Relaxed point defects in Hf3Ni7 (P-1)

Each is one defect in a periodic cell, named by the atoms that it adds and removes. Nearby atoms may have rearranged, and its site needn't be the most stable one. Unless it was free, the lattice is the bulk crystal's, which may come from another functional.

One interstitial C atom (CHf6Ni14), relaxed in r2SCAN with the lattice free:
21
Lattice="6.4641 0.0044 -0.1011 3.9566 6.0402 -0.1002 12.361 9.43 6.7183" pbc="T T T"
Ni 3.96 6.001 -0.089
Ni 8.053 5.069 0.255
Ni 4.599 1.659 0.462
Hf 7.18 2.437 0.731
Ni 10.103 4.135 1.434
Hf 5.915 5.502 1.779
Ni 13.387 7.875 1.876
Hf 9.156 6.322 2.427
Ni 9.39 9.006 2.574
Ni 7.885 4.008 2.664
Ni 11.393 7.677 3.295
Ni 15.016 11.285 3.789
Ni 13.46 6.392 3.959
Hf 13.71 9.027 4.113
Ni 9.368 7.546 4.769
Hf 16.952 9.848 4.757
Ni 12.885 11.252 4.934
C 17.781 11.847 5.667
Hf 15.549 12.815 5.799
Ni 18.012 13.665 6.202
Ni 14.727 10.219 6.282
